Relaxed structures: WOF3

In a sheet of WOF3, one W atom in 4 was replaced by V or Ta. All runs used one cell of 20 atoms, in which the atoms and the in-plane lattice relaxed.

A sheet of WOF3, relaxed in r2SCAN:
20
Lattice="-5.5084 5.5421 0 -5.5084 -5.5421 0 0 0 16.7343" pbc="T T F"
F -9.481 -1.386 6.547
F -3.973 -1.386 6.547
F -7.044 1.386 6.547
F -1.536 1.386 6.547
W -6.735 -4.157 8.367
O -5.508 -2.771 8.367
F -2.754 -2.771 8.367
W -4.281 -1.386 8.367
F -8.263 0 8.367
O -5.508 0 8.367
F -2.754 0 8.367
O 0 0 8.367
W -6.735 1.386 8.367
O -5.508 2.771 8.367
F -2.754 2.771 8.367
W -4.281 4.157 8.367
F -9.481 -1.386 10.187
F -3.973 -1.386 10.187
F -7.044 1.386 10.187
F -1.536 1.386 10.187

A sheet of WOF3, relaxed in PBEsol:
20
Lattice="-5.5054 5.52 0 -5.5054 -5.52 0 0 0 16.7343" pbc="T T F"
F -9.49 -1.38 6.537
F -3.985 -1.38 6.537
F -7.026 1.38 6.537
F -1.521 1.38 6.537
W -6.736 -4.14 8.367
O -5.505 -2.76 8.367
F -2.753 -2.76 8.367
W -4.275 -1.38 8.367
F -8.258 0 8.367
O -5.505 0 8.367
F -2.753 0 8.367
O 0 0 8.367
W -6.736 1.38 8.367
O -5.505 2.76 8.367
F -2.753 2.76 8.367
W -4.275 4.14 8.367
F -9.49 -1.38 10.197
F -3.985 -1.38 10.197
F -7.026 1.38 10.197
F -1.521 1.38 10.197

A sheet of WOF3, relaxed in HSE06:
20
Lattice="-5.5063 5.5558 0 -5.5063 -5.5558 0 0 0 16.7343" pbc="T T F"
F -9.493 -1.389 6.559
F -3.987 -1.389 6.559
F -7.026 1.389 6.559
F -1.52 1.389 6.559
W -6.726 -4.167 8.367
O -5.506 -2.778 8.367
F -2.753 -2.778 8.367
W -4.286 -1.389 8.367
F -8.259 0 8.367
O -5.506 0 8.367
F -2.753 0 8.367
O 0 0 8.367
W -6.726 1.389 8.367
O -5.506 2.778 8.367
F -2.753 2.778 8.367
W -4.286 4.167 8.367
F -9.493 -1.389 10.175
F -3.987 -1.389 10.175
F -7.026 1.389 10.175
F -1.52 1.389 10.175

A sheet of WOF3, relaxed in HSE03:
20
Lattice="-5.505 5.5483 0 -5.505 -5.5483 0 0 0 16.7343" pbc="T T F"
F -9.486 -1.387 6.557
F -3.981 -1.387 6.557
F -7.03 1.387 6.557
F -1.525 1.387 6.557
W -6.725 -4.161 8.367
O -5.505 -2.774 8.367
F -2.753 -2.774 8.367
W -4.285 -1.387 8.367
F -8.258 0 8.367
O -5.505 0 8.367
F -2.753 0 8.367
O 0 0 8.367
W -6.725 1.387 8.367
O -5.505 2.774 8.367
F -2.753 2.774 8.367
W -4.285 4.161 8.367
F -9.486 -1.387 10.178
F -3.981 -1.387 10.178
F -7.03 1.387 10.178
F -1.525 1.387 10.178

V substituting for W in a sheet of WOF3, 1 in 4, spin-polarized, relaxed in r2SCAN:
20
Lattice="-5.4782 5.4994 0 -5.4782 -5.4994 0 0 0 16.7343" pbc="T T F"
F -1.563 1.375 6.548
F -9.426 -1.374 6.554
F -3.948 -1.376 6.554
F -6.934 1.375 6.622
W -6.729 -4.125 8.367
F -8.215 -2.728 8.367
O -5.468 -2.738 8.367
F -2.748 -2.704 8.367
W -4.284 -1.358 8.367
F -8.226 -0.046 8.367
O -5.443 -0.031 8.367
F -2.737 -0.022 8.367
V -6.777 1.375 8.367
O -5.443 2.781 8.367
W -4.284 4.107 8.367
O -5.468 5.487 8.367
F -6.934 1.375 10.113
F -9.426 -1.374 10.181
F -3.948 -1.376 10.181
F -1.563 1.375 10.186

V substituting for W in a sheet of WOF3, 1 in 4, spin-polarized, relaxed in PBEsol:
20
Lattice="-5.471 5.4712 0 -5.471 -5.4712 0 0 0 16.7343" pbc="T T F"
F -9.446 -1.393 6.539
F -3.975 -1.342 6.539
F -1.502 1.368 6.537
F -6.992 1.368 6.656
W -6.687 -4.103 8.367
O -5.463 -2.723 8.367
F -2.746 -2.663 8.367
W -4.25 -1.339 8.367
F -8.217 -0.072 8.367
O -5.45 0.004 8.367
F -2.73 0.015 8.367
V -6.686 1.368 8.367
O -5.45 2.732 8.367
F -2.73 2.721 8.367
W -4.25 4.074 8.367
O -5.463 5.458 8.367
F -6.992 1.368 10.078
F -9.446 -1.393 10.196
F -3.975 -1.342 10.196
F -1.502 1.368 10.197

V substituting for W in a sheet of WOF3, 1 in 4, spin-polarized, relaxed in HSE06 (doubtful):
20
Lattice="-5.4875 5.4855 0 -5.4875 -5.4855 0 0 0 16.7343" pbc="T T F"
F -1.608 1.371 6.537
F -3.946 -1.401 6.567
F -9.434 -1.341 6.567
F -6.865 1.371 6.649
W -6.757 -4.114 8.367
F -8.244 -2.694 8.367
O -5.469 -2.712 8.367
F -2.741 -2.741 8.367
W -4.317 -1.35 8.367
F -8.229 -0.002 8.367
O -5.459 -0.025 8.367
F -2.756 -0.049 8.367
V -6.828 1.371 8.367
O -5.459 2.767 8.367
W -4.317 4.093 8.367
O -5.469 5.455 8.367
F -6.865 1.371 10.085
F -3.946 -1.401 10.167
F -9.434 -1.341 10.167
F -1.608 1.371 10.197

V substituting for W in a sheet of WOF3, 1 in 4, spin-polarized, relaxed in HSE03 (doubtful):
20
Lattice="-5.5049 5.5432 0 -5.5049 -5.5432 0 0 0 16.7343" pbc="T T F"
F -9.471 -1.404 6.575
F -3.966 -1.368 6.575
F -6.835 1.386 6.566
F -1.549 1.386 6.567
O -5.517 -5.528 8.367
W -6.822 -4.157 8.367
O -5.517 -2.787 8.367
F -8.264 -2.75 8.367
F -2.807 -2.72 8.367
W -4.341 -1.406 8.367
F -8.312 -0.052 8.367
O -5.463 -0.101 8.367
F -2.759 -0.022 8.367
V -6.851 1.386 8.367
O -5.463 2.873 8.367
W -4.341 4.177 8.367
F -9.471 -1.404 10.159
F -3.966 -1.368 10.159
F -6.835 1.386 10.168
F -1.549 1.386 10.168

Ta substituting for W in a sheet of WOF3, 1 in 4, relaxed in r2SCAN:
20
Lattice="-5.5312 5.5543 0 -5.5312 -5.5543 0 0 0 16.7343" pbc="T T F"
F -7.034 1.389 6.519
F -1.58 1.389 6.546
F -3.981 -1.482 6.553
F -9.513 -1.295 6.553
W -6.789 -4.166 8.367
O -5.542 -2.784 8.367
F -8.317 -2.747 8.367
W -4.301 -1.428 8.367
F -8.301 0.029 8.367
O -5.502 -0.036 8.367
F -2.786 -0.03 8.367
O -0.011 0.007 8.367
Ta -6.755 1.389 8.367
F -8.301 2.748 8.367
O -5.502 2.813 8.367
W -4.301 4.205 8.367
F -3.981 -1.482 10.181
F -9.513 -1.295 10.181
F -7.034 1.389 10.216
F -1.58 1.389 10.188

Ta substituting for W in a sheet of WOF3, 1 in 4, relaxed in PBEsol:
20
Lattice="-5.5317 5.5429 0 -5.5317 -5.5429 0 0 0 16.7343" pbc="T T F"
F -3.991 -1.483 6.548
F -9.523 -1.289 6.548
F -7.031 1.386 6.516
F -1.563 1.386 6.538
W -6.796 -4.157 8.367
O -5.543 -2.781 8.367
F -8.319 -2.745 8.367
W -4.298 -1.426 8.367
F -8.302 0.025 8.367
O -5.502 -0.037 8.367
F -2.788 -0.027 8.367
O -0.011 0.01 8.367
Ta -6.758 1.386 8.367
F -8.302 2.747 8.367
O -5.502 2.809 8.367
W -4.298 4.198 8.367
F -3.991 -1.483 10.187
F -9.523 -1.289 10.187
F -7.031 1.386 10.218
F -1.563 1.386 10.196

Ta substituting for W in a sheet of WOF3, 1 in 4, relaxed in HSE06:
20
Lattice="-5.5382 5.5645 0 -5.5382 -5.5645 0 0 0 16.7343" pbc="T T F"
F -7.039 1.391 6.519
F -3.998 -1.436 6.568
F -9.537 -1.346 6.568
F -1.548 1.391 6.567
W -6.79 -4.173 8.367
O -5.555 -2.79 8.367
W -4.306 -1.425 8.367
F -8.326 0.036 8.367
O -5.516 -0.032 8.367
F -2.785 -0.013 8.367
O -0.017 0.007 8.367
Ta -6.755 1.391 8.367
F -8.326 2.747 8.367
O -5.516 2.815 8.367
F -2.785 2.795 8.367
W -4.306 4.207 8.367
F -3.998 -1.436 10.167
F -9.537 -1.346 10.167
F -7.039 1.391 10.215
F -1.548 1.391 10.167
